Relaxed structures from a DFT study of SiO adsorbed on Si-terminated Mo5Si3(110)

They can include metastable forms and reference structures, such as a clean host or a free molecule. Learned potentials proposed many of the starting structures, and made any amorphous part.

A slab (Mo30OSi25), relaxed in rev-vdW-DF2 with the first 21 atoms held:
56
Lattice="10.0396 0 0 -0.743 10.012 0 0 0 22.5" pbc="T T F"
Si 9.141 0.834 6
Si 7.344 2.503 6
Si 5.547 4.172 6
Si 3.75 5.84 6
Si 1.953 7.509 6
Si 0.156 9.178 6
Mo 6.842 0.161 7.01
Mo 1.4 1.508 7.01
Mo 3.248 3.498 7.01
Mo 7.846 4.845 7.01
Mo -0.346 6.835 7.01
Mo 4.251 8.183 7.01
Si 4.121 0.834 7.129
Si 0.527 4.172 7.129
Si 6.973 7.509 7.129
Mo 8.93 2.409 8.058
Mo 5.758 2.597 8.058
Mo 5.335 5.746 8.058
Mo 2.164 5.935 8.058
Mo 1.741 9.083 8.058
Mo 8.61 9.272 8.058
Mo 4.991 0.025 9.42
Si 0.77 0.825 9.385
Si 7.464 0.838 9.371
Mo 3.237 1.656 9.425
Mo 1.414 3.349 9.413
Si 3.888 4.181 9.381
Si 7.23 4.18 9.396
Mo -0.362 5 9.433
Si 0.273 7.507 9.356
Si 3.615 7.518 9.366
Mo 6.074 8.341 9.408
Mo 7.845 6.696 9.489
Mo 8.933 2.443 10.729
Mo 5.762 2.614 10.736
Mo 2.159 5.933 10.74
Mo 1.705 9.063 10.73
Mo 8.581 9.212 10.733
Mo 5.39 5.781 10.758
Mo 6.813 0.27 11.721
Mo 1.39 1.478 11.742
Mo 3.262 3.479 11.721
Mo 4.17 8.206 11.71
Si 4.104 0.835 11.829
Si 0.623 4.079 11.788
Mo -0.231 6.724 11.755
Si 6.723 7.715 11.839
Mo 7.883 4.845 11.861
Si 9.128 0.829 12.743
Si 7.351 2.526 12.813
Si 5.532 4.193 12.775
Si 3.763 5.835 12.759
Si 1.987 7.513 12.831
Si 0.118 9.149 12.83
O 8.72 6.057 13.412
Si 8.224 7.674 13.753

A slab (Mo30OSi25), relaxed in rev-vdW-DF2 with the first 21 atoms held:
56
Lattice="10.0396 0 0 -0.743 10.012 0 0 0 22.5" pbc="T T F"
Si 9.141 0.834 6
Si 7.344 2.503 6
Si 5.547 4.172 6
Si 3.75 5.84 6
Si 1.953 7.509 6
Si 0.156 9.178 6
Mo 6.842 0.161 7.01
Mo 1.4 1.508 7.01
Mo 3.248 3.498 7.01
Mo 7.846 4.845 7.01
Mo -0.346 6.835 7.01
Mo 4.251 8.183 7.01
Si 4.121 0.834 7.129
Si 0.527 4.172 7.129
Si 6.973 7.509 7.129
Mo 8.93 2.409 8.058
Mo 5.758 2.597 8.058
Mo 5.335 5.746 8.058
Mo 2.164 5.935 8.058
Mo 1.741 9.083 8.058
Mo 8.61 9.272 8.058
Mo 5.004 0.015 9.419
Si 0.786 0.843 9.404
Si 7.47 0.828 9.378
Mo 3.237 1.656 9.437
Mo 1.412 3.35 9.443
Si 3.866 4.16 9.405
Si 7.218 4.178 9.379
Mo -0.356 4.992 9.418
Mo 7.853 6.691 9.426
Si 0.273 7.511 9.378
Si 3.632 7.508 9.378
Mo 6.091 8.327 9.427
Mo 8.945 2.424 10.724
Mo 5.743 2.586 10.727
Mo 5.34 5.753 10.727
Mo 2.151 5.918 10.724
Mo 1.753 9.099 10.727
Mo 8.602 9.266 10.726
Mo 6.839 0.16 11.735
Mo 7.846 4.846 11.736
Mo -0.346 6.835 11.736
Mo 4.252 8.186 11.735
Si 4.15 0.808 11.799
Si 0.493 4.204 11.804
Si 6.973 7.509 11.835
Mo 1.355 1.464 11.854
Mo 3.288 3.546 11.855
Si 7.346 2.503 12.747
Si 1.952 7.507 12.747
Si 9.109 0.838 12.772
Si 5.577 4.169 12.776
Si 3.744 5.872 12.773
Si 0.16 9.148 12.776
Si 2.249 2.572 13.905
O 2.168 2.635 15.438

A slab (Mo30OSi25), relaxed in rev-vdW-DF2 with the first 21 atoms held:
56
Lattice="10.0396 0 0 -0.743 10.012 0 0 0 22.5" pbc="T T F"
Si 9.141 0.834 6
Si 7.344 2.503 6
Si 5.547 4.172 6
Si 3.75 5.84 6
Si 1.953 7.509 6
Si 0.156 9.178 6
Mo 6.842 0.161 7.01
Mo 1.4 1.508 7.01
Mo 3.248 3.498 7.01
Mo 7.846 4.845 7.01
Mo -0.346 6.835 7.01
Mo 4.251 8.183 7.01
Si 4.121 0.834 7.129
Si 0.527 4.172 7.129
Si 6.973 7.509 7.129
Mo 8.93 2.409 8.058
Mo 5.758 2.597 8.058
Mo 5.335 5.746 8.058
Mo 2.164 5.935 8.058
Mo 1.741 9.083 8.058
Mo 8.61 9.272 8.058
Mo 5 0.015 9.419
Si 0.784 0.827 9.38
Si 7.464 0.839 9.374
Mo 3.243 1.657 9.433
Mo 1.405 3.357 9.436
Si 3.856 4.191 9.386
Si 7.222 4.177 9.379
Mo -0.35 4.992 9.429
Mo 7.862 6.699 9.423
Si 0.305 7.511 9.389
Si 3.606 7.499 9.383
Mo 6.086 8.323 9.43
Mo 8.944 2.427 10.733
Mo 5.743 2.569 10.72
Mo 5.364 5.77 10.72
Mo 8.571 9.259 10.712
Mo 2.162 5.932 10.828
Mo 1.758 9.118 10.777
Mo 6.831 0.15 11.735
Mo 1.413 1.542 11.73
Mo 3.241 3.44 11.728
Mo 7.872 4.863 11.733
Mo -0.412 6.821 11.726
Mo 4.302 8.209 11.745
Si 4.132 0.809 11.836
Si 0.528 4.185 11.845
Si 6.971 7.505 11.839
Si 5.574 4.151 12.72
Si 0.069 9.178 12.72
Si 9.134 0.847 12.753
Si 7.345 2.5 12.758
Si 3.83 5.78 12.775
Si 1.85 7.554 12.814
O 2.261 7.695 14.435
Si 3.99 7.653 14.361
